Relaxed point defects in ZnTiNb2O8 (P2)

Each is one defect in a periodic cell, named by the atoms that it adds and removes. Nearby atoms may have rearranged, and its site needn't be the most stable one. Unless it was free, the lattice is the bulk crystal's, which may come from another functional.

O in place of one Ti atom (Nb16O65Ti7Zn8, charge +3, atomic moments summing to 0.9 μB), loosely relaxed in r2SCAN:
96
Lattice="9.3984 -5.6872 -0.0043 -9.3984 -5.6872 0.0043 0.2623 -5.6872 -9.9125" pbc="T T T"
Zn 0.115 -11.408 -9.888
Ti 2.632 -8.61 -9.9
Ti -2.06 -14.348 -9.828
Zn 0.138 -5.809 -9.798
O 3.874 -12.892 -9.121
O 3.827 -7.478 -9.077
O -0.856 -13.126 -9.039
O 3.607 -10.181 -9.027
O -5.631 -10.128 -8.972
O -1.058 -10.126 -8.972
O 8.293 -10.149 -9.001
O -0.885 -7.426 -9.007
O 1.281 -11.886 -8.267
O 6.191 -8.96 -8.302
O -3.191 -8.937 -8.339
O 1.492 -8.938 -8.341
O 1.37 -6.163 -8.278
O -3.359 -11.848 -8.249
O 5.99 -11.83 -8.226
O 1.332 -14.833 -7.867
Nb -6.712 -10.637 -7.605
Nb -4.568 -7.845 -7.571
Nb -2.112 -10.686 -7.452
Nb 2.538 -10.73 -7.457
Nb 0.179 -13.466 -7.376
Nb 7.248 -10.692 -7.399
Nb 0.214 -7.831 -7.422
Nb 4.899 -7.805 -7.438
O 3.859 -6.172 -6.686
O -0.763 -6.073 -6.654
O 3.797 -11.865 -6.645
O 3.641 -8.967 -6.575
O -0.875 -11.771 -6.549
O -5.798 -8.896 -6.528
O -1.092 -8.908 -6.516
O 8.309 -8.91 -6.486
O 1.494 -10.141 -5.898
O -3.451 -7.434 -5.901
O 1.283 -13.069 -5.753
O -3.199 -10.184 -5.835
O 6.253 -10.184 -5.819
O 6.013 -7.475 -5.839
O 1.303 -7.429 -5.809
O 1.942 -4.712 -5.409
Ti -2.401 -8.661 -5.056
Ti 2.501 -8.603 -5.038
Zn -4.437 -5.779 -5.023
Zn 4.88 -5.829 -5.026
Zn 0.126 -11.234 -4.877
Ti 7.182 -8.622 -4.9
Ti -6.887 -8.444 -4.942
Zn 0.106 -5.705 -4.905
O 3.071 -4.739 -4.445
O 3.534 -10.296 -4.194
O -1.172 -7.322 -4.236
O 3.723 -7.527 -4.128
O -5.701 -7.453 -4.017
O 8.357 -7.362 -4.046
O -1.157 -4.438 -4.008
O -1.077 -9.874 -3.859
O -3.429 -8.963 -3.392
O 1.431 -8.977 -3.382
O 6.068 -8.943 -3.345
O 5.864 -6.082 -3.334
O 1.385 -3.249 -3.337
O 1.159 -11.75 -3.201
O 1.086 -6.324 -3.18
O -3.53 -6.163 -3.247
Nb -0.194 -8.05 -2.833
Nb 2.625 -10.662 -2.638
Nb -2.225 -5.045 -2.481
Nb 0.076 -2.091 -2.494
Nb -2.316 -10.685 -2.427
Nb -4.597 -7.835 -2.352
Nb 4.736 -7.839 -2.442
Nb 2.229 -5.047 -2.407
O 3.663 -6.114 -1.78
O 3.581 -9.078 -1.719
O -0.992 -6.297 -1.723
O -5.703 -6.16 -1.63
O 8.404 -6.106 -1.633
O 3.459 -3.332 -1.648
O -1.147 -3.241 -1.561
O -1.269 -8.948 -1.524
O 1.164 -10.007 -0.883
O 1.072 -7.793 -0.905
O 5.9 -7.42 -0.89
O 1.297 -4.616 -0.858
O -3.226 -4.487 -0.892
O 6.018 -4.489 -0.903
O 1.183 -1.783 -0.864
O -3.519 -7.458 -0.819
O 1.565 -8.846 -0.33
Zn 4.689 -5.678 -0.032
Zn -4.605 -5.609 -0.023
Ti -2.337 -2.933 -0.027

O in place of one Nb atom (Nb15O65Ti8Zn8, charge -1), loosely relaxed in r2SCAN:
96
Lattice="9.3984 -5.6872 -0.0043 -9.3984 -5.6872 0.0043 0.2623 -5.6872 -9.9125" pbc="T T T"
Zn 0.261 -11.356 -9.909
Ti -2.089 -14.387 -9.769
Ti 2.688 -14.414 -9.814
Zn -4.483 -11.152 -9.829
O 3.686 -12.922 -9.069
O -0.755 -7.376 -9.071
O 3.779 -7.422 -9.076
O -0.954 -13.111 -9.006
O 8.32 -10.203 -9.012
O -1.026 -10.104 -8.978
O 3.573 -10.129 -9.04
O -5.472 -9.708 -8.908
O 1.404 -14.506 -8.409
O 5.943 -11.899 -8.283
O -3.407 -11.816 -8.288
O 6.188 -8.997 -8.295
O -3.058 -8.895 -8.305
O 1.489 -8.88 -8.334
O 1.244 -11.783 -8.218
O 1.431 -6.027 -8.055
Nb -4.656 -8.001 -7.621
Nb -2.129 -10.713 -7.463
Nb 2.6 -10.719 -7.454
Nb 7.138 -10.726 -7.466
Nb 0.199 -13.487 -7.415
Nb 0.119 -7.912 -7.382
Nb 4.747 -7.624 -7.367
O -7.399 -10.811 -7.266
O 3.808 -11.909 -6.653
O -0.913 -6.223 -6.702
O -0.872 -11.833 -6.594
O -1.058 -9.029 -6.463
O 3.629 -9.014 -6.539
O 8.411 -9.039 -6.512
O 3.889 -6.236 -6.536
O -5.743 -8.907 -6.398
O 1.418 -4.873 -6.146
O -3.192 -10.2 -5.905
O 1.509 -10.203 -5.878
O 6.109 -7.563 -5.899
O -3.441 -7.526 -5.916
O 1.308 -13.245 -5.819
O 6.241 -10.268 -5.827
O 1.277 -7.508 -5.85
Zn -4.616 -11.191 -4.966
Ti 2.482 -8.704 -4.976
Ti 7.223 -8.678 -4.979
Ti -2.333 -8.616 -4.966
Zn -4.539 -5.789 -4.986
Zn 0.104 -11.273 -4.933
Ti -6.76 -8.517 -4.887
Zn -0.15 -5.929 -4.897
O 3.482 -10.213 -4.056
O -1.098 -7.509 -4.058
O 3.641 -7.507 -4.092
O 8.369 -7.461 -4.069
O 3.36 -4.474 -4.097
O -1.291 -10.183 -4.021
O -5.725 -7.36 -3.991
O -1.215 -4.511 -4.014
O -3.441 -8.959 -3.387
O 1.327 -9.004 -3.375
O 6.053 -8.95 -3.377
O 1.116 -6.179 -3.358
O 1.322 -3.272 -3.419
O 1.151 -11.822 -3.282
O -3.536 -6.165 -3.262
O 5.803 -6.13 -3.344
Nb -2.312 -10.707 -2.473
Nb 2.463 -10.706 -2.483
Nb 4.762 -7.801 -2.522
Nb -2.286 -5.009 -2.452
Nb 2.326 -5.028 -2.503
Nb 0.084 -2.134 -2.506
Nb 0.077 -7.879 -2.404
Nb -4.562 -7.813 -2.321
O -1.012 -6.162 -1.676
O 8.372 -6.152 -1.691
O 3.668 -6.118 -1.736
O 3.497 -8.925 -1.625
O -5.65 -6.098 -1.597
O -1.173 -3.248 -1.576
O 3.46 -3.236 -1.603
O -1.213 -8.991 -1.548
O 1.168 -7.427 -0.934
O 5.888 -7.439 -0.897
O 1.331 -4.459 -0.938
O -3.28 -4.44 -0.869
O 6.011 -4.444 -0.93
O 1.17 -1.713 -0.876
O 1.454 -10.209 -0.827
O -3.474 -7.433 -0.836
Zn 0.005 -11.342 -0.027
Zn 4.655 -5.625 -0.033
Ti -2.303 -2.891 -0.003
Ti 2.336 -2.928 -0.004

O in place of one Nb atom (Nb15O65Ti8Zn8, charge -3), loosely relaxed in r2SCAN:
96
Lattice="9.3984 -5.6872 -0.0043 -9.3984 -5.6872 0.0043 0.2623 -5.6872 -9.9125" pbc="T T T"
Ti 2.746 -14.547 -9.773
Ti 2.61 -8.581 -9.815
O -5.726 -10.198 -9.255
O -1.138 -10.249 -9.062
O -1.035 -13.133 -9.039
O 3.803 -13.139 -9.003
O 3.565 -10.172 -9.033
O 8.177 -10.135 -9.013
O -1.097 -7.584 -9.02
O 3.737 -7.398 -8.957
O 1.093 -6.233 -8.57
O 1.347 -14.624 -8.424
O -3.28 -8.999 -8.361
O 5.955 -11.814 -8.25
O 1.443 -8.992 -8.318
O 6.076 -8.896 -8.279
O 1.247 -11.85 -8.21
O -3.467 -11.777 -8.154
Nb 0.293 -7.551 -7.637
Nb 0.181 -13.527 -7.524
Nb 2.545 -10.692 -7.444
Nb 7.2 -10.673 -7.417
Nb -2.08 -10.616 -7.408
Nb -4.485 -7.838 -7.425
Nb 4.889 -7.656 -7.354
O 2.566 -5.366 -6.735
O -0.878 -11.833 -6.612
O 3.822 -11.82 -6.644
O -1.069 -8.931 -6.596
O 3.621 -8.947 -6.583
O -0.863 -6.076 -6.627
O 8.315 -8.953 -6.538
O -5.658 -8.851 -6.396
O 3.745 -6.135 -6.271
O 1.273 -13.277 -5.86
O 1.251 -7.507 -5.863
O -3.308 -7.389 -5.86
O 1.53 -10.217 -5.85
O 6.181 -10.165 -5.845
O -3.153 -10.109 -5.841
O 5.992 -7.47 -5.779
O 1.869 -4.8 -5.606
Zn 0.131 -11.349 -4.959
Ti -6.879 -8.625 -5
Ti -2.06 -8.571 -5.031
Ti 2.461 -8.603 -5.044
Zn -4.542 -5.7 -4.972
Zn -4.556 -11.019 -4.856
Ti 7.214 -8.664 -4.944
Zn 0.125 -5.866 -4.882
O 3.499 -10.183 -4.093
O 3.609 -7.469 -4.054
O 8.356 -7.462 -4.086
O -5.786 -7.335 -4.119
O -1.229 -4.531 -4.073
O -1.194 -10.171 -4.026
O -0.936 -7.488 -4.029
O -5.703 -9.837 -3.732
O 1.373 -8.948 -3.47
O 6.039 -8.972 -3.384
O -3.265 -8.925 -3.389
O 1.306 -3.306 -3.421
O 1.141 -11.839 -3.306
O -3.571 -6.24 -3.287
O 5.838 -6.118 -3.304
O 1.198 -6.185 -3.223
Nb 2.469 -10.682 -2.566
Nb -4.739 -7.996 -2.617
Nb -2.274 -10.673 -2.485
Nb 4.741 -7.82 -2.536
Nb -2.293 -5.102 -2.516
Nb 0.075 -2.143 -2.463
Nb 2.364 -4.972 -2.397
Nb 0.201 -7.955 -2.307
O 3.493 -8.938 -1.653
O -5.768 -6.198 -1.738
O -1.036 -6.221 -1.701
O 3.674 -6.137 -1.689
O 8.392 -6.139 -1.655
O -1.214 -3.283 -1.618
O -1.274 -8.957 -1.528
O 3.446 -3.24 -1.451
O 1.233 -9.936 -1.134
O -3.341 -4.567 -0.96
O 1.206 -1.813 -0.956
O -3.67 -7.499 -0.916
O 5.833 -7.479 -0.901
O 1.326 -4.489 -0.887
O 6.002 -4.487 -0.94
O 1.15 -7.347 -0.836
Zn -0.019 -11.002 -0.087
Ti -2.423 -3.021 -0.051
Ti -2.5 -8.611 -0.001
Zn -4.682 -5.783 -0.044
Zn -0.015 -5.718 -0.018
Zn 4.664 -5.703 -0.005

O in place of one Nb atom (Nb15O65Ti8Zn8, charge -5), loosely relaxed in r2SCAN:
96
Lattice="9.3984 -5.6872 -0.0043 -9.3984 -5.6872 0.0043 0.2623 -5.6872 -9.9125" pbc="T T T"
Ti 2.851 -14.485 -9.859
Zn -4.412 -11.496 -9.907
Zn 0.287 -11.482 -9.886
Ti 2.678 -8.665 -9.853
Ti -2.191 -14.264 -9.788
O -5.71 -10.186 -9.289
O -1.072 -10.245 -9.065
O -1.012 -7.577 -9.06
O 3.844 -7.505 -9.053
O -0.93 -13.156 -8.982
O 3.885 -13.131 -9.03
O 3.591 -10.236 -9.048
O 8.269 -10.133 -9.003
O 1.381 -14.511 -8.704
O 1.223 -6.153 -8.473
O -3.225 -9.007 -8.351
O 5.994 -11.846 -8.25
O 1.506 -8.963 -8.324
O 6.153 -8.944 -8.288
O 1.307 -11.878 -8.195
O -3.35 -11.815 -8.198
Nb 0.332 -7.493 -7.667
Nb 0.338 -13.648 -7.424
Nb -1.986 -10.673 -7.433
Nb 2.575 -10.698 -7.44
Nb 7.161 -10.613 -7.447
Nb -4.45 -7.871 -7.399
Nb 4.792 -7.49 -7.264
O -0.909 -6.117 -6.692
O -0.835 -11.893 -6.616
O 3.849 -11.842 -6.648
O -8.037 -9.742 -6.61
O -1.033 -8.965 -6.576
O 3.627 -8.966 -6.594
O 8.288 -8.939 -6.533
O 3.864 -6.141 -6.509
O -5.634 -8.893 -6.429
O -3.122 -10.181 -5.865
O 1.511 -10.194 -5.872
O 1.28 -7.438 -5.872
O 1.317 -13.067 -5.782
O 6.208 -10.227 -5.809
O 6.066 -7.558 -5.773
O -3.302 -7.452 -5.833
O 0.942 -4.351 -5.275
Ti -7.014 -8.805 -5.089
Ti 2.433 -8.62 -5.102
Zn -4.577 -11.082 -4.962
Ti -2.065 -8.691 -5.044
Zn -4.52 -5.771 -4.976
Zn 0.163 -11.428 -4.945
Ti 7.254 -8.692 -4.935
Zn -0.084 -6.013 -4.869
O 3.506 -10.238 -4.143
O -5.762 -7.507 -4.08
O 3.646 -7.498 -4.137
O -1.192 -10.227 -4.005
O -0.986 -7.581 -3.997
O 8.392 -7.519 -4.028
O -1.298 -4.594 -3.997
O 3.37 -4.502 -4.049
O 1.391 -8.962 -3.517
O -3.368 -9.008 -3.398
O 6.042 -8.981 -3.351
O 1.152 -11.829 -3.251
O -3.566 -6.212 -3.272
O 1.131 -6.239 -3.262
O 5.843 -6.105 -3.333
O 1.377 -3.217 -3.222
Nb 2.506 -10.67 -2.596
Nb -4.677 -7.903 -2.566
Nb 4.776 -7.771 -2.615
Nb -2.273 -10.68 -2.425
Nb -2.273 -5.116 -2.429
Nb 2.315 -5.047 -2.442
Nb 0.107 -2.11 -2.367
Nb 0.216 -8.014 -2.3
O 3.535 -8.927 -1.728
O -1.017 -6.265 -1.658
O -5.748 -6.172 -1.715
O 3.692 -6.131 -1.722
O 8.421 -6.111 -1.595
O -1.206 -3.303 -1.592
O 3.507 -3.306 -1.562
O -1.273 -8.971 -1.533
O 1.248 -9.885 -1.204
O -3.585 -7.454 -0.887
O 5.866 -7.475 -0.923
O 1.245 -7.311 -0.923
O -3.339 -4.548 -0.9
O 1.332 -4.512 -0.88
O 6.034 -4.509 -0.9
O 1.242 -1.791 -0.851
Zn 0.111 -10.917 -0.025
Zn 4.699 -5.743 -0.021
Ti -2.42 -3.004 -0.047

O in place of one Nb atom (Nb15O65Ti8Zn8, charge -2, atomic moments summing to 0.9 μB), loosely relaxed in r2SCAN:
96
Lattice="9.3984 -5.6872 -0.0043 -9.3984 -5.6872 0.0043 0.2623 -5.6872 -9.9125" pbc="T T T"
Zn 0.295 -17.016 -9.902
Ti 2.62 -8.6 -9.899
Ti -2.1 -14.386 -9.762
Ti 2.681 -14.414 -9.821
Zn -4.485 -11.159 -9.829
O 3.684 -12.92 -9.081
O -0.775 -7.397 -9.076
O 3.784 -7.418 -9.079
O -0.964 -13.107 -9.008
O 8.296 -10.202 -9.016
O -1.031 -10.126 -9.003
O 3.578 -10.129 -9.041
O -5.466 -9.699 -8.911
O 1.388 -14.474 -8.444
O 5.932 -11.899 -8.281
O -3.403 -11.804 -8.284
O 6.178 -8.995 -8.305
O -3.058 -8.9 -8.308
O 1.488 -8.891 -8.332
O 1.241 -11.778 -8.222
O 1.291 -6.033 -8.036
Nb -4.658 -8.003 -7.636
Nb -2.11 -10.704 -7.472
Nb 2.596 -10.719 -7.456
Nb 7.131 -10.722 -7.46
Nb 0.193 -13.5 -7.415
Nb 0.162 -7.857 -7.393
Nb 4.753 -7.61 -7.348
O -7.45 -10.812 -7.21
O 3.802 -11.918 -6.661
O -0.973 -6.232 -6.676
O -0.866 -11.832 -6.599
O -1.044 -8.998 -6.493
O 3.62 -9.011 -6.541
O 8.384 -9.033 -6.527
O 3.947 -6.249 -6.493
O -5.744 -8.91 -6.409
O 1.34 -4.782 -6.075
O -3.166 -10.191 -5.903
O 1.517 -10.222 -5.871
O 6.14 -7.571 -5.899
O -3.451 -7.534 -5.917
O 1.303 -13.231 -5.82
O 6.218 -10.264 -5.825
O 1.274 -7.521 -5.815
Ti 2.479 -8.706 -4.983
Ti 7.221 -8.684 -4.981
Ti -2.304 -8.603 -4.992
Zn -4.557 -5.807 -4.989
Zn 0.113 -11.305 -4.933
Zn -4.593 -11.157 -4.946
Ti -6.782 -8.55 -4.91
Zn -0.091 -5.889 -4.923
O 3.483 -10.227 -4.056
O -1.082 -7.491 -4.067
O 3.637 -7.524 -4.076
O 8.378 -7.466 -4.066
O 3.372 -4.472 -4.08
O -1.268 -10.18 -4.027
O -5.739 -7.39 -4.001
O -1.217 -4.523 -4.016
O -3.419 -8.956 -3.401
O 1.333 -9.011 -3.371
O 6.054 -8.951 -3.373
O 1.317 -3.28 -3.414
O 1.156 -11.829 -3.274
O -3.545 -6.172 -3.272
O 1.122 -6.177 -3.343
O 5.819 -6.129 -3.34
Nb -2.286 -10.703 -2.476
Nb 2.469 -10.71 -2.485
Nb 4.766 -7.799 -2.521
Nb -2.292 -5.015 -2.462
Nb 2.329 -5.027 -2.49
Nb 0.088 -2.138 -2.495
Nb 0.08 -7.88 -2.418
Nb -4.559 -7.829 -2.338
O -1.019 -6.168 -1.682
O 3.68 -6.117 -1.733
O 8.383 -6.148 -1.677
O -1.206 -8.99 -1.553
O 3.507 -8.931 -1.628
O -5.648 -6.108 -1.601
O -1.175 -3.256 -1.584
O 3.463 -3.24 -1.599
O -3.479 -7.437 -0.852
O 1.168 -7.421 -0.945
O 5.891 -7.445 -0.891
O 1.335 -4.462 -0.933
O -3.286 -4.45 -0.879
O 6.012 -4.444 -0.949
O 1.175 -1.72 -0.874
O 1.464 -10.204 -0.834
Zn 0.006 -5.69 -0.011
Zn 4.668 -5.616 -0.034
Ti -2.298 -2.897 -0.005

O in place of one Nb atom (Nb15O65Ti8Zn8, charge -4, atomic moments summing to 0.9 μB), loosely relaxed in r2SCAN:
96
Lattice="9.3984 -5.6872 -0.0043 -9.3984 -5.6872 0.0043 0.2623 -5.6872 -9.9125" pbc="T T T"
Ti 2.663 -8.641 -9.881
Ti 2.781 -14.53 -9.772
Ti -2.258 -14.328 -9.84
O -5.727 -10.2 -9.232
O -0.974 -13.117 -9.052
O -1.08 -10.213 -9.071
O 3.586 -10.215 -9.065
O -1.013 -7.542 -9.06
O 3.838 -7.493 -9.066
O 3.846 -13.136 -9.024
O 8.275 -10.122 -9.014
O 1.213 -6.166 -8.456
O 1.395 -14.582 -8.434
O -3.221 -8.988 -8.36
O 5.995 -11.813 -8.268
O 1.505 -8.957 -8.34
O 6.162 -8.936 -8.296
O -3.357 -11.798 -8.217
O 1.279 -11.827 -8.22
Nb 0.339 -7.513 -7.641
Nb 0.183 -13.51 -7.544
Nb 2.574 -10.673 -7.453
Nb -2.033 -10.63 -7.445
Nb 7.193 -10.62 -7.45
Nb -4.438 -7.816 -7.427
Nb 4.786 -7.505 -7.299
O 3.854 -11.803 -6.651
O -0.897 -6.112 -6.679
O -0.847 -11.837 -6.617
O 3.618 -8.956 -6.584
O -1.047 -8.944 -6.578
O 8.366 -8.955 -6.533
O 3.905 -6.154 -6.505
O -7.485 -10.311 -6.354
O -5.572 -8.818 -6.41
O 1.313 -13.231 -5.877
O -3.139 -10.164 -5.862
O 1.519 -10.212 -5.862
O 1.274 -7.457 -5.851
O 6.231 -10.195 -5.823
O 6.108 -7.538 -5.817
O -3.28 -7.407 -5.84
O 1.034 -4.495 -5.384
Ti -6.939 -8.743 -5.062
Ti -2.098 -8.663 -5.055
Ti 2.436 -8.627 -5.066
Zn 0.154 -11.408 -4.957
Zn -4.523 -5.712 -4.983
Zn -4.563 -11.128 -4.942
Ti 7.243 -8.666 -4.947
Zn -0.145 -6.056 -4.822
O 3.5 -10.215 -4.104
O -5.775 -7.484 -4.092
O 3.641 -7.498 -4.114
O 8.4 -7.484 -4.05
O -1.218 -10.236 -4.015
O -1.007 -7.601 -3.969
O -1.25 -4.56 -4.01
O 3.382 -4.508 -4.05
O 1.375 -8.962 -3.476
O -3.389 -9.002 -3.406
O 6.049 -8.967 -3.373
O 1.149 -11.823 -3.281
O -3.569 -6.189 -3.289
O 5.827 -6.124 -3.325
O 1.373 -3.218 -3.282
O 1.131 -6.245 -3.235
Nb 2.474 -10.664 -2.568
Nb -4.67 -7.884 -2.566
Nb 4.755 -7.812 -2.57
Nb -2.278 -10.695 -2.462
Nb -2.275 -5.086 -2.451
Nb 2.333 -5.04 -2.462
Nb 0.104 -2.129 -2.411
Nb 0.198 -8.012 -2.263
O 3.503 -8.926 -1.666
O -5.753 -6.157 -1.714
O -1.028 -6.244 -1.675
O 3.674 -6.142 -1.716
O 8.399 -6.128 -1.62
O -1.206 -3.292 -1.601
O 3.502 -3.287 -1.582
O -1.293 -8.985 -1.544
O 1.231 -9.912 -1.129
O 5.857 -7.464 -0.923
O -3.601 -7.447 -0.903
O -3.342 -4.527 -0.924
O 1.33 -4.47 -0.913
O 6.015 -4.496 -0.907
O 1.23 -1.76 -0.884
O 1.184 -7.345 -0.836
Zn 0.054 -11.044 -0.05
Zn -4.668 -5.771 -0.016
Zn 0.029 -5.701 -0.024
Zn 4.678 -5.742 -0.026
Ti -2.396 -2.98 -0.044

Zn in place of one O atom (Nb16O63Ti8Zn9, charge +2), relaxed in r2SCAN:
96
Lattice="9.3984 -5.6872 -0.0043 -9.3984 -5.6872 0.0043 0.2623 -5.6872 -9.9125" pbc="T T T"
Ti -2.05 -14.347 -9.894
Zn 0.223 -11.366 -9.895
Zn 9.633 -11.349 -9.899
Ti 2.601 -8.594 -9.87
O -5.642 -10.111 -9.135
O -0.89 -13.135 -9.042
O 3.772 -13.119 -9.007
O -1.102 -10.157 -9.006
O 3.608 -10.134 -9.021
O 8.301 -10.136 -8.98
O -0.88 -7.435 -9.047
O 3.74 -7.364 -8.964
O 1.521 -14.703 -8.327
O 1.475 -8.963 -8.326
O -3.209 -8.924 -8.321
O 6.157 -8.947 -8.33
O 1.289 -11.893 -8.243
O -3.424 -11.841 -8.188
O 5.966 -11.842 -8.243
O 1.28 -6.137 -8.219
Nb -6.699 -10.706 -7.697
Nb -2.096 -10.713 -7.457
Nb 2.566 -10.745 -7.475
Nb 0.209 -13.567 -7.446
Nb 7.21 -10.695 -7.429
Nb -4.505 -7.846 -7.421
Nb 0.191 -7.827 -7.44
Nb 4.896 -7.842 -7.418
O -0.893 -6.171 -6.656
O -0.854 -11.872 -6.631
O 3.819 -11.866 -6.614
O -5.808 -9.022 -6.57
O 3.777 -6.12 -6.56
O -1.046 -8.957 -6.521
O 3.653 -8.998 -6.526
O 8.326 -8.96 -6.509
O 1.312 -13.288 -5.857
O 1.519 -10.261 -5.878
O -3.177 -10.125 -5.896
O 6.215 -10.166 -5.845
O 1.354 -7.559 -5.848
O -3.406 -7.443 -5.831
O 5.967 -7.427 -5.822
Zn 2.136 -5.809 -5.189
Zn -4.411 -11.324 -4.979
Ti -2.242 -8.662 -4.969
Zn 0.101 -11.352 -4.938
Ti 2.507 -8.839 -4.94
Ti -6.838 -8.622 -4.926
Ti 7.176 -8.596 -4.937
Zn -4.541 -5.683 -4.945
Zn -0.264 -5.698 -4.877
O -5.692 -7.499 -4.064
O 3.578 -7.455 -4.095
O -1.039 -7.43 -4.092
O 8.354 -7.405 -4.075
O 3.419 -4.581 -4.075
O -1.245 -10.15 -4.037
O 3.474 -10.222 -4.014
O -1.265 -4.37 -3.972
O 1.313 -8.99 -3.368
O -3.372 -8.949 -3.384
O 5.998 -8.927 -3.38
O 1.346 -3.286 -3.405
O 1.152 -11.855 -3.293
O -3.549 -6.153 -3.256
O 1.158 -6.125 -3.299
O 5.83 -6.138 -3.275
Nb -2.266 -10.707 -2.465
Nb 0.059 -7.828 -2.502
Nb 4.725 -7.79 -2.522
Nb 0.072 -2.165 -2.49
Nb 2.389 -10.736 -2.417
Nb -4.592 -7.832 -2.416
Nb -2.321 -4.988 -2.421
Nb 2.392 -4.977 -2.36
O -5.708 -6.181 -1.662
O 8.395 -6.152 -1.672
O -1.011 -6.14 -1.695
O -1.193 -8.942 -1.575
O 3.459 -8.921 -1.615
O 3.679 -6.137 -1.645
O 3.484 -3.263 -1.567
O -1.217 -3.23 -1.559
O 1.377 -10.171 -0.861
O 1.173 -7.419 -0.909
O 5.842 -7.442 -0.893
O 1.315 -4.451 -0.87
O -3.331 -4.449 -0.879
O 6.073 -4.446 -0.92
O 1.182 -1.757 -0.901
O -3.515 -7.423 -0.838
Ti 2.362 -8.563 -0.05
Zn -4.584 -5.731 -0.025
Zn 4.729 -5.634 -0.003
Ti -2.373 -2.885 -0.002

Zn in place of one O atom (Nb16O63Ti8Zn9, charge +4), loosely relaxed in r2SCAN:
96
Lattice="9.3984 -5.6872 -0.0043 -9.3984 -5.6872 0.0043 0.2623 -5.6872 -9.9125" pbc="T T T"
Ti -2.033 -14.396 -9.854
Zn 0.18 -11.377 -9.893
Ti -2.106 -8.517 -9.906
Ti 2.617 -8.549 -9.883
Zn 0.24 -5.679 -9.876
O -5.62 -10.204 -9.204
O -0.879 -13.149 -9.068
O 3.595 -10.156 -9.075
O 3.777 -13.158 -9.02
O 8.283 -10.162 -8.983
O -1.107 -10.125 -9.026
O -0.883 -7.387 -9.008
O 3.756 -7.387 -8.961
O 1.539 -14.701 -8.302
O 1.291 -11.885 -8.262
O 6.153 -8.964 -8.307
O -3.221 -8.903 -8.337
O 1.492 -8.934 -8.33
O -3.419 -11.84 -8.17
O 5.955 -11.845 -8.235
O 1.314 -6.079 -8.172
Nb -6.633 -10.624 -7.776
Nb -2.083 -10.684 -7.485
Nb 2.593 -10.739 -7.531
Nb 0.208 -13.518 -7.438
Nb 7.208 -10.716 -7.406
Nb -4.503 -7.835 -7.411
Nb 0.229 -7.799 -7.427
Nb 4.909 -7.844 -7.4
O -0.849 -11.857 -6.647
O 3.801 -11.867 -6.624
O -5.855 -9.033 -6.571
O -0.833 -6.107 -6.601
O 3.743 -6.078 -6.561
O 3.632 -9.005 -6.539
O -1.04 -8.929 -6.534
O 8.331 -8.946 -6.525
O -3.198 -10.076 -5.953
O 1.319 -13.364 -5.855
O 1.481 -10.289 -5.902
O 6.222 -10.167 -5.833
O 1.327 -7.528 -5.816
O -3.408 -7.412 -5.829
O 5.96 -7.417 -5.809
Zn -4.341 -11.291 -5.027
Ti -2.252 -8.674 -4.993
Zn 2.459 -6.241 -4.97
Zn 0.058 -11.365 -4.92
Ti 2.476 -9.016 -4.944
Ti 7.194 -8.598 -4.946
Zn -4.506 -5.715 -4.931
Ti -6.762 -8.521 -4.842
Zn -0.357 -5.824 -4.772
O 3.273 -4.586 -4.252
O -1.293 -10.169 -4.052
O 3.598 -7.572 -4.095
O 8.351 -7.386 -4.082
O 3.467 -10.282 -4
O -1.08 -7.493 -4.044
O -5.642 -7.421 -4.041
O -1.239 -4.349 -3.967
O -3.411 -8.965 -3.415
O 1.302 -9.001 -3.367
O 6.01 -8.918 -3.377
O 1.121 -6.084 -3.397
O 1.361 -3.232 -3.394
O 1.15 -11.831 -3.287
O 5.781 -6.125 -3.297
O -3.524 -6.157 -3.217
Nb -2.295 -10.714 -2.469
Nb 0.037 -7.866 -2.477
Nb 4.74 -7.789 -2.518
Nb 0.053 -2.128 -2.487
Nb 2.393 -10.756 -2.364
Nb -4.528 -7.844 -2.355
Nb -2.314 -4.956 -2.412
Nb 2.3 -4.936 -2.343
O -1.004 -6.137 -1.718
O 3.624 -6.103 -1.718
O 8.38 -6.139 -1.668
O -1.199 -8.975 -1.568
O 3.449 -8.921 -1.608
O -5.703 -6.201 -1.635
O 3.452 -3.268 -1.627
O -1.22 -3.193 -1.547
O 1.182 -7.352 -0.941
O 5.829 -7.382 -0.887
O -3.326 -4.4 -0.88
O 1.267 -4.44 -0.872
O 6.028 -4.41 -0.949
O 1.187 -1.724 -0.892
O 1.355 -10.133 -0.839
O -3.495 -7.42 -0.803
Ti 2.332 -8.515 -0.097
Zn -4.49 -5.75 -0.044
Zn 4.728 -5.657 -0.041
